Relaxed crystal structures

BiBTeO5 (P-1), relaxed in r2SCAN:
{"group": "P-1", "cell": {"a": 5.941, "b": 5.612, "c": 7.529, "alpha": 91.47, "beta": 108.77, "gamma": 87.44}, "sites": [["Bi", "2i", 0.2394, 0.2339, 1.0085], ["Te", "2i", 0.8121, 0.2864, 0.3484], ["B", "2i", 0.7895, 0.2778, 0.7204], ["O", "2i", 0.6488, 0.0503, 0.1829], ["O", "2i", 0.6174, 0.5274, 0.21], ["O", "2i", 0.6517, 0.2479, 0.5321], ["O", "2i", 0.8628, 0.0856, 0.8369], ["O", "2i", 0.8999, 0.4869, 0.7888]]}

BiSiAsO5 (P-1), relaxed in r2SCAN:
{"group": "P-1", "cell": {"a": 7.077, "b": 7.304, "c": 6.797, "alpha": 79.15, "beta": 111.5, "gamma": 71.08}, "sites": [["Bi", "2i", 0.5939, 0.2561, 0.4173], ["As", "2i", 0.1384, 0.2297, 1.0744], ["Si", "2i", 0.6759, 0.2274, -0.0421], ["O", "2i", 0.2927, 0.2266, 0.3468], ["O", "2i", 0.5183, 0.2632, 0.0786], ["O", "2i", 0.4183, 0.5861, 0.2771], ["O", "2i", 0.9303, 0.1807, 1.1418], ["O", "2i", 0.3126, -0.0359, 1.1378]]}

BiSiAsO5 (Cc), relaxed in r2SCAN:
{"group": "Cc", "cell": {"a": 14.59, "b": 5.55, "c": 5.522, "beta": 91.85}, "sites": [["Bi", "4a", 0.165, 0.2186, 0], ["As", "4a", 0.3229, 0.7241, 0.0935], ["Si", "4a", -0.0021, 0.3376, 0.3929], ["O", "4a", 1.0073, 0.4768, 0.6572], ["O", "4a", 0.0839, 0.1591, 0.3723], ["O", "4a", 0.3962, 0.7195, 0.3744], ["O", "4a", 0.2512, 0.969, 0.2062], ["O", "4a", 0.245, 0.5119, 0.2047]]}

BiSiAsO5 (R3), relaxed in r2SCAN:
{"group": "R3", "cell": {"a": 9.084, "c": 22.487}, "sites": [["Bi", "9b", 0.6601, -0.009, 0.9446], ["Si", "9b", 0.3348, 0.0049, 0.0127], ["As", "9b", 0.2089, 0.0147, 0.1429], ["O", "9b", 0.5306, 0.083, -0.0078], ["O", "9b", 0.249, 0.1057, -0.0176], ["O", "9b", 0.2231, 0.8053, -0.0043], ["O", "9b", 0.3408, 0.0259, 0.0859], ["O", "9b", 0.1663, 0.1792, 0.1193]]}

BiSiAsO5 (P21), relaxed in r2SCAN:
{"group": "P2_1", "cell": {"a": 6.639, "b": 5.014, "c": 8.08, "beta": 95.6}, "sites": [["Bi", "2a", 0.244, 0, 0.9481], ["Si", "2a", 0.2731, 0.4464, 0.1956], ["As", "2a", 0.1545, 0.466, 0.5579], ["O", "2a", 0.0725, 0.2892, 0.1107], ["O", "2a", 0.4524, 0.2927, 0.1081], ["O", "2a", 0.2677, 0.7618, 0.1581], ["O", "2a", 0.3087, 0.405, 0.3977], ["O", "2a", 0.0456, 0.1368, 0.5678]]}

BiSbSiO5 (P21), relaxed in r2SCAN:
{"group": "P2_1", "cell": {"a": 6.535, "b": 5.097, "c": 8.38, "beta": 97.59}, "sites": [["Bi", "2a", 0.2402, 0, 0.9532], ["Si", "2a", 0.2838, 0.4452, 0.1939], ["Sb", "2a", 0.1815, 0.489, 0.5661], ["O", "2a", 0.0761, 0.2849, 0.1155], ["O", "2a", 0.4601, 0.2946, 0.1055], ["O", "2a", 0.2712, 0.7553, 0.1528], ["O", "2a", 0.335, 0.41, 0.3878], ["O", "2a", 0.0572, 0.1373, 0.5732]]}
